Relaxed point defects in Y3IrO6 (R-3)

Each is one defect in a periodic cell, named by the atoms that it adds and removes. Nearby atoms may have rearranged, and its site needn't be the most stable one. Unless it was free, the lattice is the bulk crystal's, which may come from another functional.

One interstitial He atom (HeIr6O36Y18), relaxed in r2SCAN with the lattice free:
61
Lattice="4.7986 8.3114 0 4.7986 -8.3114 0 0 16.6228 -10.2617" pbc="T T T"
O 3.634 12.395 -9.547
O 6.643 13.573 -9.547
O 4.119 15.589 -9.547
O 5.883 9.691 -9.184
O 0.653 14.994 -9.184
O 7.86 16.872 -9.184
Y 7.261 11.455 -8.812
Y 1.491 12.919 -8.812
Y 5.643 17.183 -8.812
Ir 4.799 13.852 -8.546
Y 3.954 10.531 -8.303
Y 8.097 14.781 -8.303
Y 2.345 16.244 -8.303
O 1.724 10.83 -7.972
O 8.954 12.701 -7.972
O 3.718 18.026 -7.972
He 4.799 8.311 -7.572
O 5.476 12.104 -7.552
O 2.946 14.14 -7.552
O 5.974 15.313 -7.552
Ir 4.799 19.393 -6.843
O 3.639 6.86 -6.114
O 6.635 8.033 -6.114
O 4.121 10.041 -6.114
O 5.872 4.13 -5.707
O 0.64 9.473 -5.707
O 7.884 11.332 -5.707
Y 7.257 5.918 -5.386
Y 1.497 7.379 -5.386
Y 5.642 11.637 -5.386
Ir 4.799 8.311 -5.066
Y 3.955 4.986 -4.864
Y 8.1 9.244 -4.864
Y 2.34 10.705 -4.864
O 1.716 5.291 -4.553
O 8.956 7.152 -4.553
O 3.724 12.491 -4.553
O 5.488 6.559 -4.108
O 2.936 8.59 -4.108
O 5.971 9.785 -4.108
Ir 4.799 -2.77 -3.417
O 3.635 1.311 -2.707
O 6.645 2.492 -2.707
O 4.117 4.508 -2.707
O 5.87 -1.41 -2.28
O 0.643 3.933 -2.28
O 7.883 5.788 -2.28
Y 7.25 0.378 -1.952
Y 1.501 1.844 -1.952
Y 5.645 6.09 -1.952
Ir 4.799 2.77 -1.71
Y 3.952 -0.558 -1.451
Y 8.105 3.702 -1.451
Y 2.339 5.168 -1.451
O 1.725 -0.25 -1.136
O 8.952 1.619 -1.136
O 3.719 6.943 -1.136
O 5.467 1.034 -0.705
O 2.961 3.06 -0.705
O 5.968 4.217 -0.705
Ir 4.799 8.311 -0.027

One O vacancy (Ir6O35Y18, charge +2), loosely relaxed in r2SCAN:
59
Lattice="4.8345 -8.3737 0 -4.8345 -8.3737 0 0 0 -9.9957" pbc="T T T"
O -1.152 -12.619 -9.334
O 1.815 -11.481 -9.344
O -0.644 -9.461 -9.337
O -3.752 -6.882 -9.058
O 3.023 -8.068 -9.034
O 0.696 -1.738 -8.85
Y 0.826 -7.822 -8.505
Y -2.365 -5.183 -8.507
Y 1.512 -3.741 -8.472
Ir 0.015 -11.177 -8.34
Y 3.379 -10.202 -8.219
Y -2.531 -8.769 -8.217
Y -0.851 -14.535 -8.116
O -1.135 -6.995 -7.699
O 1.767 -5.868 -7.676
O -0.678 -3.933 -7.688
O 1.177 -9.772 -7.356
O 0.633 -12.88 -7.315
O -1.759 -10.865 -7.333
Ir -0.011 -5.597 -6.648
O -0.626 -15.032 -5.968
O 3.67 -9.766 -6.017
O -3.046 -8.697 -6.015
O 0.668 -7.262 -5.602
O -1.779 -5.337 -5.592
O 1.113 -4.189 -5.612
Y 0.85 -13.406 -5.164
Y -2.361 -10.787 -5.185
Y 1.517 -9.329 -5.202
Ir 0 -0.015 -4.996
Y -1.516 -7.457 -4.852
Y 2.362 -5.982 -4.805
Y -0.841 -3.348 -4.837
O -1.111 -12.573 -4.371
O -0.651 -9.533 -4.379
O 1.771 -11.426 -4.346
O 3.027 -8.083 -3.993
O -3.662 -6.994 -3.997
O 0.629 -1.723 -4.004
Ir -0.007 -11.185 -3.307
O -1.144 -6.98 -2.681
O -0.612 -3.854 -2.669
O 1.899 -5.915 -2.599
O -1.797 -10.903 -2.286
O 1.092 -9.772 -2.256
O 0.63 -12.884 -2.244
Y -3.244 -6.533 -1.853
Y 2.447 -8.044 -1.831
Y 0.811 -2.179 -1.818
Ir 0.028 -5.572 -1.667
Y -1.557 -12.921 -1.484
Y 2.362 -11.561 -1.51
Y -0.855 -8.924 -1.488
O 3.695 -9.771 -1.046
O -3.052 -8.597 -1.044
O 0.61 -7.303 -0.673
O -1.76 -5.256 -0.688
O 1.163 -4.149 -0.664
Ir -0.073 -16.563 -0.181

One O vacancy (Ir6O35Y18), loosely relaxed in r2SCAN:
59
Lattice="4.8345 -8.3737 0 -4.8345 -8.3737 0 0 0 -9.9957" pbc="T T T"
O -1.18 -12.666 -9.321
O 1.874 -11.478 -9.333
O -0.679 -9.424 -9.325
O 3.037 -8.076 -9.01
O -3.75 -6.903 -9.035
O 0.683 -1.726 -8.831
Y 0.822 -7.824 -8.525
Y -2.359 -5.182 -8.536
Y 1.512 -3.741 -8.493
Ir 0.014 -11.179 -8.345
Y 3.376 -10.197 -8.189
Y -2.536 -8.775 -8.185
Y -0.844 -14.537 -8.109
O -1.129 -6.985 -7.713
O 1.755 -5.869 -7.698
O -0.669 -3.947 -7.704
O 1.198 -9.726 -7.371
O 0.664 -12.92 -7.332
O -1.812 -10.869 -7.34
Ir -0.008 -5.599 -6.645
O -0.66 -14.998 -5.963
O 3.643 -9.825 -6.002
O -2.995 -8.689 -6.002
O 0.665 -7.256 -5.583
O -1.767 -5.334 -5.577
O 1.111 -4.203 -5.588
Y 0.845 -13.407 -5.192
Y -2.361 -10.782 -5.21
Y 1.52 -9.337 -5.227
Ir -0.002 -0.013 -4.998
Y -1.518 -7.45 -4.83
Y 2.366 -5.992 -4.779
Y -0.837 -3.348 -4.81
O -1.106 -12.564 -4.388
O 1.756 -11.432 -4.362
O -0.643 -9.544 -4.4
O 2.973 -8.096 -4.004
O -3.637 -6.937 -4.01
O 0.658 -1.758 -4.016
Ir -0.009 -11.184 -3.308
O -1.16 -7.026 -2.671
O -0.642 -3.819 -2.657
O 1.965 -5.914 -2.585
O -1.788 -10.892 -2.273
O 0.621 -12.871 -2.222
O 1.083 -9.784 -2.238
Y 2.451 -8.042 -1.857
Y -3.248 -6.533 -1.876
Y 0.802 -2.173 -1.842
Ir 0.034 -5.573 -1.674
Y -1.559 -12.91 -1.459
Y 2.36 -11.563 -1.482
Y -0.852 -8.918 -1.464
O 3.694 -9.761 -1.071
O -3.062 -8.593 -1.07
O 0.645 -7.333 -0.68
O -1.797 -5.264 -0.7
O 1.177 -4.093 -0.675
Ir -0.079 -16.557 -0.193

One O vacancy (Ir6O35Y18, charge -2), loosely relaxed in r2SCAN:
59
Lattice="4.8345 -8.3737 0 -4.8345 -8.3737 0 0 0 -9.9957" pbc="T T T"
Ir 0.018 -16.709 -9.968
O 1.899 -11.426 -9.304
O -0.653 -9.418 -9.316
O -1.16 -12.695 -9.171
O 3.086 -8.068 -8.905
O 0.649 -1.681 -8.949
O -3.808 -6.926 -8.829
Y -2.336 -5.198 -8.565
Y 0.836 -7.832 -8.531
Y 1.518 -3.76 -8.456
Ir 0.032 -11.17 -8.313
Y -2.525 -8.749 -8.152
Y 3.353 -10.178 -8.084
Y -0.834 -14.471 -7.754
O 1.699 -5.9 -7.766
O -1.146 -7.009 -7.738
O -0.662 -3.926 -7.732
O -1.833 -10.803 -7.404
O 0.839 -12.88 -7.336
O 1.197 -9.712 -7.328
Ir -0.05 -5.602 -6.676
O -3.088 -8.711 -6.038
O 3.628 -9.827 -5.941
O -1.229 -13.253 -5.826
O 0.561 -7.281 -5.626
O 1.015 -4.216 -5.63
O -1.729 -5.303 -5.506
Ir 4.685 -8.136 -5.254
Y -2.196 -10.995 -5.241
Y 1.466 -9.344 -5.166
Y 0.837 -13.236 -5.123
Y -1.645 -7.476 -4.859
Y 2.204 -6.049 -4.759
Y -0.757 -3.283 -4.705
O -0.714 -9.499 -4.353
O 1.783 -11.368 -4.317
O -3.745 -6.829 -4.103
O 2.92 -8.028 -4.035
O 0.968 -2.139 -3.923
Ir -0.085 -11.23 -3.357
O -1.187 -6.999 -2.715
O 1.91 -5.773 -2.606
O -0.726 -3.786 -2.56
O 0.667 -12.822 -2.251
O -1.666 -10.921 -2.04
O 1.207 -9.603 -2.017
Y -3.299 -6.505 -1.938
Y 2.51 -7.916 -1.827
Y 0.911 -2.274 -1.818
Ir -0.004 -5.542 -1.656
Y 2.312 -11.444 -1.473
Y -0.79 -8.9 -1.487
Y -1.439 -13.003 -1.324
O -0.57 -15.085 -1.091
O 3.815 -9.697 -1.131
O -3.053 -8.578 -1.055
O -1.863 -5.29 -0.705
O 0.66 -7.249 -0.65
O 1.199 -4.17 -0.597

One O vacancy (Ir6O35Y18, charge -1, atomic moments summing to 1 μB), loosely relaxed in r2SCAN:
59
Lattice="4.8345 -8.3737 0 -4.8345 -8.3737 0 0 0 -9.9957" pbc="T T T"
O 1.857 -11.494 -9.295
O -0.624 -9.459 -9.327
O -1.164 -12.73 -9.23
O 3.061 -8.133 -8.979
O 0.669 -1.71 -8.977
O -3.734 -6.98 -8.929
Y 0.831 -7.845 -8.518
Y -2.371 -5.209 -8.526
Y 1.535 -3.799 -8.455
Ir 0.003 -11.215 -8.31
Y -2.488 -8.794 -8.171
Y 3.345 -10.226 -8.128
Y -0.802 -14.644 -8.002
O -0.663 -3.947 -7.761
O -1.13 -7.023 -7.738
O 1.832 -5.919 -7.625
O -1.846 -10.858 -7.369
O 0.638 -13.004 -7.296
O 1.188 -9.744 -7.335
Ir -0.013 -5.606 -6.701
O -3.068 -8.678 -6.057
O 3.652 -9.776 -6.001
O 1.047 -4.188 -5.682
O 0.577 -7.266 -5.627
O -1.725 -5.294 -5.61
Ir -0.138 -16.436 -5.315
Y -2.307 -10.835 -5.19
Y 1.5 -9.305 -5.179
Y 0.898 -13.28 -5.114
Y -1.598 -7.447 -4.865
O -1.183 -12.764 -4.756
Y 2.251 -5.994 -4.773
Y -0.77 -3.273 -4.747
O 1.821 -11.36 -4.363
O -0.693 -9.467 -4.357
O 2.974 -7.983 -4.07
O -3.71 -6.853 -4.109
O 0.832 -2.02 -3.925
Ir -0.003 -11.163 -3.329
O -1.203 -7.014 -2.705
O 1.858 -5.837 -2.622
O -0.727 -3.835 -2.595
O 0.67 -12.851 -2.306
O -1.702 -10.947 -2.132
O 1.208 -9.627 -2.136
Y 2.501 -7.937 -1.854
Y -3.294 -6.526 -1.916
Y 0.881 -2.311 -1.819
Ir -0.019 -5.577 -1.648
Y 2.317 -11.501 -1.476
Y -0.797 -8.924 -1.507
Y -1.465 -13.024 -1.393
O -0.591 -15.105 -1.082
O 3.779 -9.755 -1.101
O -3.053 -8.625 -1.072
O -1.874 -5.298 -0.674
O 0.657 -7.297 -0.647
O 1.207 -4.208 -0.607
Ir -4.812 -8.386 -0.01

One O vacancy (Ir6O35Y18, charge +1, atomic moments summing to 1 μB), relaxed in r2SCAN:
59
Lattice="4.8345 -8.3737 0 -4.8345 -8.3737 0 0 0 -9.9957" pbc="T T T"
O -1.178 -12.659 -9.307
O 1.845 -11.517 -9.271
O -0.62 -9.455 -9.317
O 3.059 -8.148 -8.972
O -3.725 -6.994 -8.965
O 0.662 -1.7 -8.981
Y 0.839 -7.842 -8.525
Y -2.364 -5.225 -8.491
Y 1.516 -3.779 -8.492
Ir -0.009 -11.203 -8.298
Y -0.836 -14.56 -8.212
Y -2.48 -8.792 -8.177
Y 3.333 -10.237 -8.139
O -1.107 -7.029 -7.688
O -0.658 -3.944 -7.72
O 1.847 -5.896 -7.616
O -1.871 -10.849 -7.357
O 0.574 -13.033 -7.285
O 1.196 -9.74 -7.322
Ir 0.016 -5.6 -6.667
O 3.716 -9.703 -5.999
O -3.109 -8.652 -6.023
O 0.639 -7.222 -5.552
O -1.736 -5.306 -5.612
O 1.102 -4.187 -5.647
Ir -0.072 -16.513 -5.192
Y -2.346 -10.788 -5.191
Y 1.523 -9.277 -5.204
Y 0.928 -13.293 -5.146
Y -1.549 -7.436 -4.845
Y 2.317 -5.928 -4.769
Y -0.766 -3.294 -4.751
O -1.102 -12.598 -4.396
O 1.803 -11.366 -4.43
O -0.659 -9.495 -4.416
O 3.062 -7.944 -4.083
O -3.746 -6.872 -4.094
O 0.793 -1.989 -3.927
Ir 0.02 -11.16 -3.361
O -1.24 -7.028 -2.696
O 1.822 -5.898 -2.663
O -0.719 -3.869 -2.612
O 0.681 -12.82 -2.303
O 1.116 -9.754 -2.324
O -1.678 -10.931 -2.196
Y 2.477 -7.993 -1.868
Y -3.313 -6.532 -1.862
Y 0.864 -2.306 -1.822
Ir -0.025 -5.611 -1.659
Y -1.503 -13.032 -1.471
Y -0.841 -8.925 -1.482
Y 2.347 -11.563 -1.436
O -0.66 -15.105 -1.06
O 3.729 -9.78 -1.085
O -3.064 -8.642 -1.069
O 0.667 -7.364 -0.684
O -1.865 -5.31 -0.649
O 1.205 -4.217 -0.648
Ir 0.002 -0.027 -0.022

One O vacancy (Ir6O35Y18), relaxed in HSE06:
59
Lattice="4.8345 -8.3737 0 -4.8345 -8.3737 0 0 0 -9.9957" pbc="T T T"
O -1.179 -12.657 -9.31
O 1.874 -11.471 -9.323
O -0.683 -9.423 -9.313
O 3.055 -8.081 -8.985
O -3.76 -6.921 -9.009
O 0.682 -1.725 -8.803
Y -2.361 -5.186 -8.555
Y 0.826 -7.821 -8.543
Y 1.508 -3.743 -8.507
Ir 0.013 -11.175 -8.341
Y 3.379 -10.199 -8.168
Y -2.537 -8.777 -8.163
Y -0.848 -14.536 -8.107
O -1.114 -6.968 -7.743
O 1.735 -5.863 -7.728
O -0.664 -3.968 -7.73
O 1.194 -9.718 -7.379
O 0.67 -12.919 -7.344
O -1.815 -10.878 -7.347
Ir -0.007 -5.6 -6.644
O -0.665 -15 -5.961
O 3.647 -9.828 -5.99
O -2.992 -8.683 -5.99
O 0.66 -7.234 -5.553
O 1.098 -4.221 -5.556
O -1.747 -5.337 -5.55
Y 0.848 -13.406 -5.213
Y -2.361 -10.786 -5.227
Y 1.518 -9.333 -5.243
Ir -0.001 -0.011 -4.997
Y -1.514 -7.448 -4.813
Y 2.371 -5.988 -4.76
Y -0.838 -3.349 -4.794
O -1.09 -12.548 -4.421
O 1.738 -11.427 -4.392
O -0.638 -9.56 -4.423
O 2.973 -8.098 -4.012
O -3.641 -6.932 -4.019
O 0.664 -1.757 -4.024
Ir -0.011 -11.184 -3.31
O -1.157 -7.028 -2.661
O 1.966 -5.909 -2.571
O -0.647 -3.821 -2.647
O 0.615 -12.852 -2.2
O -1.768 -10.892 -2.245
O 1.066 -9.798 -2.212
Y 2.445 -8.051 -1.873
Y -3.248 -6.533 -1.894
Y 0.804 -2.173 -1.859
Ir 0.032 -5.573 -1.671
Y 2.36 -11.557 -1.466
Y -1.557 -12.9 -1.44
Y -0.859 -8.919 -1.445
O 3.703 -9.747 -1.107
O -3.081 -8.588 -1.107
O 0.647 -7.334 -0.691
O -1.802 -5.267 -0.713
O 1.175 -4.092 -0.684
Ir -0.073 -16.578 -0.174

One interstitial H atom (HIr16O96Y48, charge +1), relaxed in r2SCAN:
161
Lattice="9.6691 5.5824 6.6638 -9.6691 5.5824 6.6638 0 -11.1649 6.6638" pbc="T T T"
Ir -0.001 0.008 0.029
Ir 0 -5.573 3.329
H -1.352 0.852 3.378
O -0.795 1.514 3.833
O -1.184 -1.448 4.029
O 1.846 -0.331 4.033
O 1.097 -4.181 4.407
O -4.159 1.135 4.369
O 3.083 3.067 4.388
Y 2.49 -2.416 4.811
Y -3.34 -0.96 4.823
Y 0.894 3.414 4.79
Ir 0.019 -0.054 5.04
Y -0.84 -3.353 5.218
Y 3.322 0.948 5.182
Y -2.542 2.432 5.247
O -3.07 -3.051 5.623
O 4.174 -1.132 5.607
O -1.101 4.136 5.571
O 1.158 1.501 5.924
O 0.68 -1.759 6.024
O -1.851 0.317 5.98
Ir 4.834 -2.792 6.667
O -1.217 -6.894 7.233
O -6.023 1.343 7.341
O 3.627 1.354 7.325
O 6.677 2.481 7.346
O -5.507 4.551 7.35
O 1.849 -5.897 7.365
O -0.643 -3.824 7.364
O -2.999 2.489 7.356
O 4.184 4.565 7.352
O 1.127 -9.762 7.726
O -4.202 -4.426 7.742
O 3.077 -2.541 7.743
O -3.737 -1.387 7.726
O 5.935 -1.391 7.726
O -9.002 3.929 7.719
O 0.658 3.936 7.721
O -1.762 5.832 7.703
O 7.953 5.846 7.844
Y 2.504 -7.989 8.141
Y -3.354 -6.494 8.1
Y -2.359 0.384 8.145
Y 7.307 0.383 8.131
Y -8.146 1.848 8.121
Y 1.507 1.854 8.108
Y -3.997 6.139 8.13
Y -0.839 -8.791 8.244
Y 0.854 -2.244 8.176
Y 5.682 6.142 8.152
Ir -0.004 -5.569 8.336
Ir -4.843 2.794 8.336
Ir 4.826 2.796 8.325
Y 3.33 -4.641 8.536
Y -2.485 -3.174 8.53
Y -5.681 -0.551 8.535
Y 3.984 -0.55 8.516
Y -1.511 3.739 8.539
Y 8.151 3.703 8.526
Y -7.312 5.19 8.543
Y 2.359 5.198 8.525
O -3.044 -8.597 8.896
O 4.19 -6.719 8.932
O -1.108 -1.399 8.931
O -7.909 -0.25 8.933
O 1.756 -0.243 8.914
O -0.66 1.659 8.922
O 9.022 1.65 8.912
O 3.735 6.988 8.92
O -5.935 6.971 8.957
O 0.612 -7.389 9.305
O -1.869 -5.273 9.3
O 1.202 -4.153 9.342
O -4.177 1.039 9.317
O 5.477 1.037 9.297
O -6.689 3.096 9.322
O 2.969 3.1 9.301
O -3.645 4.245 9.313
O 6.031 4.227 9.329
Ir -4.823 -8.364 9.98
Ir -0.002 0.005 9.987
Ir -4.822 8.378 9.999
O -6.05 -4.228 10.693
O 3.649 -4.246 10.688
O -2.991 -3.099 10.677
O 6.672 -3.108 10.651
O -5.5 -1.031 10.686
O 4.164 -1.036 10.668
O -1.194 4.138 10.678
O 1.849 5.285 10.67
O -0.663 7.346 10.677
O 0.665 -1.656 11.043
O 7.889 0.3 11.02
O -3.746 -6.97 11.075
O 5.957 -6.965 11.053
O -9.013 -1.646 11.06
O -1.762 0.257 11.055
O 1.099 1.399 11.055
O -4.174 6.723 11.066
O 3.086 8.636 11.054
Y 5.656 0.58 11.444
Y -2.361 -5.187 11.453
Y 7.33 -5.184 11.456
Y -8.169 -3.724 11.482
Y 1.523 -3.728 11.48
Y -3.992 0.554 11.468
Y 2.463 3.186 11.453
Y -3.32 4.638 11.467
Y 0.836 8.933 11.46
Ir -4.838 -2.788 11.667
Ir 4.834 -2.786 11.657
Ir -0.001 5.588 11.658
Y 8.119 -1.803 11.762
Y -5.691 -6.122 11.866
Y 4.029 -6.126 11.867
Y -1.513 -1.847 11.852
Y -7.315 -0.387 11.873
Y 2.354 -0.383 11.859
Y -0.844 2.237 11.856
Y 3.317 6.532 11.851
Y -2.477 7.986 11.862
O -7.933 -5.835 12.249
O -0.658 -3.935 12.242
O 1.774 -5.853 12.256
O -5.938 1.387 12.273
O 3.72 1.406 12.258
O -3.073 2.536 12.267
O 4.164 4.451 12.259
O -1.111 9.777 12.296
O 8.967 -3.858 12.394
O -4.176 -4.548 12.645
O -3.636 -1.344 12.645
O 6.012 -1.319 12.613
O 0.654 3.831 12.644
O -1.85 5.891 12.647
O 1.198 7.038 12.635
O 5.528 -4.54 12.657
O -6.687 -2.482 12.657
O 2.991 -2.475 12.65
Ir -0.005 -5.597 13.3
Ir 4.823 2.799 13.329
O -1.184 -1.452 14.004
O 1.85 -0.302 14.011
O -0.654 1.757 14.005
O 1.092 -4.194 14.364
O -4.173 1.13 14.384
O 3.065 3.052 14.395
Y 2.475 -2.396 14.793
Y -3.309 -0.946 14.792
Y 0.837 3.354 14.795
Ir 0.001 0.001 14.994
Y -0.844 -3.35 15.188
Y 3.298 0.955 15.209
Y -2.481 2.399 15.167
O -3.069 -3.054 15.593
O 4.169 -1.127 15.597
O -1.111 4.182 15.612
O 0.657 -1.761 15.974
O -1.843 0.313 15.978
O 1.171 1.459 15.995

One interstitial H atom (HIr16O96Y48, charge -1), relaxed in r2SCAN:
161
Lattice="9.6691 5.5824 6.6638 -9.6691 5.5824 6.6638 0 -11.1649 6.6638" pbc="T T T"
H 0.857 -2.161 3.055
Ir -0.001 -5.599 3.345
Ir -4.825 2.782 3.327
O -0.646 1.765 3.998
O -1.266 -1.396 4.078
O 1.893 -0.188 4.061
O -4.172 1.134 4.398
O 3.089 3.059 4.404
O 1.09 -4.293 4.532
Y 2.394 -2.387 4.701
Y -3.338 -0.944 4.81
Y 0.86 3.342 4.793
Ir 0.004 0.02 5.002
Y -0.831 -3.328 5.185
Y 3.357 0.958 5.218
Y -2.461 2.404 5.181
O -3.073 -3.056 5.609
O 4.156 -1.159 5.572
O -1.08 4.198 5.568
O 0.64 -1.736 5.995
O -1.849 0.312 5.976
O 1.195 1.467 5.999
Ir -4.834 -2.795 6.674
Ir 4.822 -2.792 6.654
Ir 0.013 5.583 6.663
O -1.19 -7.027 7.348
O -0.653 -3.829 7.345
O -6.002 1.346 7.35
O -2.895 2.489 7.321
O 4.202 4.542 7.346
O -5.531 4.557 7.344
O 1.866 -5.912 7.362
O 3.662 1.336 7.37
O 6.757 2.53 7.366
O -8.938 3.831 7.355
O 1.114 -9.809 7.713
O -4.171 -4.449 7.736
O 3.077 -2.543 7.746
O -3.723 -1.393 7.727
O 5.928 -1.383 7.711
O 0.68 3.932 7.733
O -1.753 5.841 7.724
O 7.956 5.808 7.729
Y 2.494 -8.024 8.133
Y -3.318 -6.533 8.14
Y 0.852 -2.241 8.127
Y -2.331 0.394 8.12
Y 7.306 0.404 8.115
Y 1.533 1.848 8.138
Y -4.015 6.123 8.129
Y 5.717 6.104 8.132
Y -8.147 1.884 8.192
Ir 0.01 -5.588 8.332
Ir -4.777 2.796 8.292
Ir 4.877 2.792 8.33
Y -0.826 -8.935 8.503
Y 3.322 -4.649 8.53
Y -2.468 -3.181 8.521
Y 3.996 -0.567 8.534
Y -5.671 -0.545 8.522
Y -1.488 3.744 8.531
Y 2.382 5.193 8.529
Y 8.306 3.74 8.597
Y -7.394 5.118 8.575
O -3.059 -8.645 8.921
O 4.182 -6.734 8.921
O -1.092 -1.4 8.93
O 1.768 -0.261 8.933
O -0.636 1.649 8.938
O 8.988 1.603 8.91
O -5.943 6.949 8.936
O 3.759 6.965 8.915
O -7.897 -0.252 8.953
O 0.675 -7.356 9.3
O -1.846 -5.277 9.311
O 1.198 -4.139 9.319
O -4.139 1.044 9.298
O 5.502 1.032 9.322
O -6.531 3.078 9.293
O 3.019 3.094 9.316
O -3.617 4.244 9.3
O 6.073 4.22 9.315
Ir 0.011 -0.007 10.002
Ir -4.83 8.365 9.991
O -6.011 -4.231 10.665
O 3.654 -4.245 10.679
O -2.968 -3.097 10.674
O 6.683 -3.072 10.654
O -5.469 -1.037 10.667
O 4.179 -1.036 10.685
O -1.199 4.115 10.68
O 1.859 5.26 10.672
O -0.657 7.33 10.696
O 5.938 -6.972 11.045
O -3.731 -6.977 11.06
O -9.002 -1.654 11.074
O 0.668 -1.661 11.067
O -1.751 0.252 11.066
O 7.91 0.263 11.073
O 1.116 1.391 11.063
O -4.152 6.725 11.066
O 3.086 8.612 11.067
Y 7.311 -5.17 11.43
Y -8.154 -3.718 11.439
Y -2.354 -5.197 11.463
Y 1.525 -3.739 11.467
Y -3.991 0.568 11.452
Y 5.688 0.558 11.467
Y 2.485 3.176 11.465
Y -3.329 4.63 11.455
Y 0.857 8.888 11.527
Ir -4.82 -2.794 11.656
Ir 4.84 -2.792 11.665
Ir 0.003 5.564 11.659
Y -5.686 -6.137 11.858
Y 4.007 -6.136 11.864
Y -1.507 -1.849 11.863
Y 8.155 -1.833 11.859
Y -7.28 -0.403 11.881
Y 2.364 -0.398 11.868
Y -0.839 2.229 11.858
Y 3.317 6.518 11.883
Y -2.465 8.007 11.872
O -7.923 -5.808 12.136
O -1.105 9.822 12.137
O -5.944 1.413 12.231
O 1.778 -5.839 12.266
O -0.648 -3.932 12.257
O 8.991 -3.887 12.283
O 3.734 1.387 12.273
O -3.074 2.532 12.262
O 4.161 4.442 12.286
O -4.172 -4.555 12.64
O 5.511 -4.548 12.648
O -6.667 -2.509 12.65
O -3.634 -1.334 12.639
O 0.669 3.812 12.639
O -1.856 5.886 12.633
O 2.989 -2.493 12.657
O 6.025 -1.341 12.652
O 1.208 6.957 12.669
O -1.185 -1.461 14.013
O 1.856 -0.318 14.014
O -0.655 1.755 14.004
O 1.107 -4.193 14.41
O -4.185 1.13 14.388
O 3.076 3.05 14.401
Y 2.477 -2.409 14.816
Y -3.316 -0.947 14.789
Y 0.843 3.363 14.792
Ir 0.004 -0.006 14.992
Y -0.836 -3.347 15.213
Y 3.32 0.943 15.19
Y -2.484 2.416 15.162
O -3.075 -3.056 15.58
O 4.179 -1.141 15.594
O -1.107 4.195 15.565
O 0.665 -1.762 15.991
O -1.855 0.323 15.952
O 1.19 1.46 15.959
Ir 0.013 -0.001 19.909

One interstitial H atom (HIr4O24Y12, net moment 1 μB), relaxed in r2SCAN with the lattice free:
41
Lattice="0.1085 -5.4903 -6.8778 -4.8214 2.779 -6.8334 0.2191 0.0064 -20.6381" pbc="T T T"
Ir -4.415 -2.709 -29.329
O -3.259 -1.288 -28.251
O -3.931 1.157 -26.348
Y -3.078 -0.937 -26.079
Y -0.604 -3.285 -25.405
O -2.857 -2.99 -25.178
Ir -4.586 -2.713 -24.083
O -0.52 -3.756 -23.214
O -3.533 -1.396 -22.872
Y -2.068 0.414 -22.692
Y -2.297 -3.065 -21.969
O -0.834 -1.308 -21.757
O -3.84 1.026 -21.458
O -2.759 -2.968 -19.795
O -1.502 0.298 -19.497
Y -3.773 0.586 -19.28
Y -1.245 -1.751 -18.631
O -0.394 -3.859 -18.347
O -3.477 -1.225 -17.948
O -1.069 -1.376 -16.462
O -4.052 1.194 -16.026
Y -3.278 -0.94 -15.793
Y -0.646 -3.278 -15.294
O -2.922 -2.95 -14.781
H -1.15 -0.022 -14.31
O -2.127 0.242 -14.208
Ir -4.688 -2.69 -13.656
O -0.477 -3.796 -13.151
O -3.712 -1.392 -12.344
Ir 0.163 -5.485 -12.046
Y -2.372 0.428 -11.973
Y -2.255 -3.104 -11.852
O -0.865 -1.288 -11.669
O -4.171 1.117 -10.844
O -2.505 -3.001 -9.696
O -1.687 0.281 -9.335
Y -3.95 0.591 -8.711
Y -1.334 -1.775 -8.311
O -0.493 -3.897 -8
O -1.102 -1.489 -6.113
O -1.819 0.234 -4.228

One interstitial N atom (Ir6NO36Y18, charge -3, atomic moments summing to 1.7 μB), loosely relaxed in r2SCAN:
61
Lattice="4.8345 -8.3737 0 -4.8345 -8.3737 0 0 0 -9.9957" pbc="T T T"
O -1.148 -12.715 -9.31
O 1.894 -11.416 -9.29
O -0.73 -9.438 -9.348
O 0.742 -1.779 -9.283
O -3.729 -6.966 -8.998
O 3.077 -8.112 -8.934
Y 0.784 -7.806 -8.57
Y 1.473 -3.783 -8.561
Y -2.397 -5.119 -8.506
Ir -0.017 -11.172 -8.363
Y -0.832 -14.552 -8.116
Y -2.46 -8.817 -8.052
Y 3.393 -10.165 -8.012
O -1.107 -6.826 -7.946
O -0.641 -3.919 -7.812
O 1.776 -5.883 -7.682
O 1.124 -9.646 -7.506
O -1.882 -11.094 -7.434
O 0.623 -12.904 -7.303
Ir -0.022 -5.552 -6.684
N 0.556 -1.039 -6.65
O -1.34 -8.952 -6.214
O -0.566 -15.003 -5.953
O 3.025 -10.273 -5.962
O -1.783 -5.267 -5.608
O 0.586 -7.133 -5.542
O 1.084 -4.235 -5.498
Y -2.27 -10.707 -5.267
Y 1.171 -9.403 -5.275
Ir -4.389 -8.304 -5.21
Y 0.846 -13.326 -5.131
Y 2.348 -6.069 -4.779
Y -0.815 -3.276 -4.771
Y -1.569 -7.388 -4.742
O -1.114 -12.52 -4.345
O 1.67 -11.44 -4.146
O 2.494 -8.16 -4.02
O 0.825 -1.641 -4.013
O -0.781 -9.421 -3.853
O -3.729 -6.769 -3.859
Ir -0.063 -11.182 -3.1
O 1.837 -5.862 -2.655
O -1.257 -6.944 -2.601
O -0.622 -3.776 -2.623
O 0.647 -12.838 -2.116
O -1.802 -10.962 -2.022
O 1.022 -9.861 -1.948
Y 2.376 -8.022 -1.922
Y 0.869 -2.261 -1.772
Y -3.338 -6.471 -1.747
Ir -0.011 -5.567 -1.665
Y -0.931 -8.892 -1.507
Y -1.533 -13.074 -1.436
Y 2.384 -11.535 -1.439
O 3.722 -9.712 -1.189
O -3.135 -8.593 -1.172
O -0.738 -15.13 -1.067
O 0.609 -7.323 -0.709
O 1.207 -4.217 -0.675
O -1.821 -5.226 -0.639
Ir 4.818 -8.39 -0.054
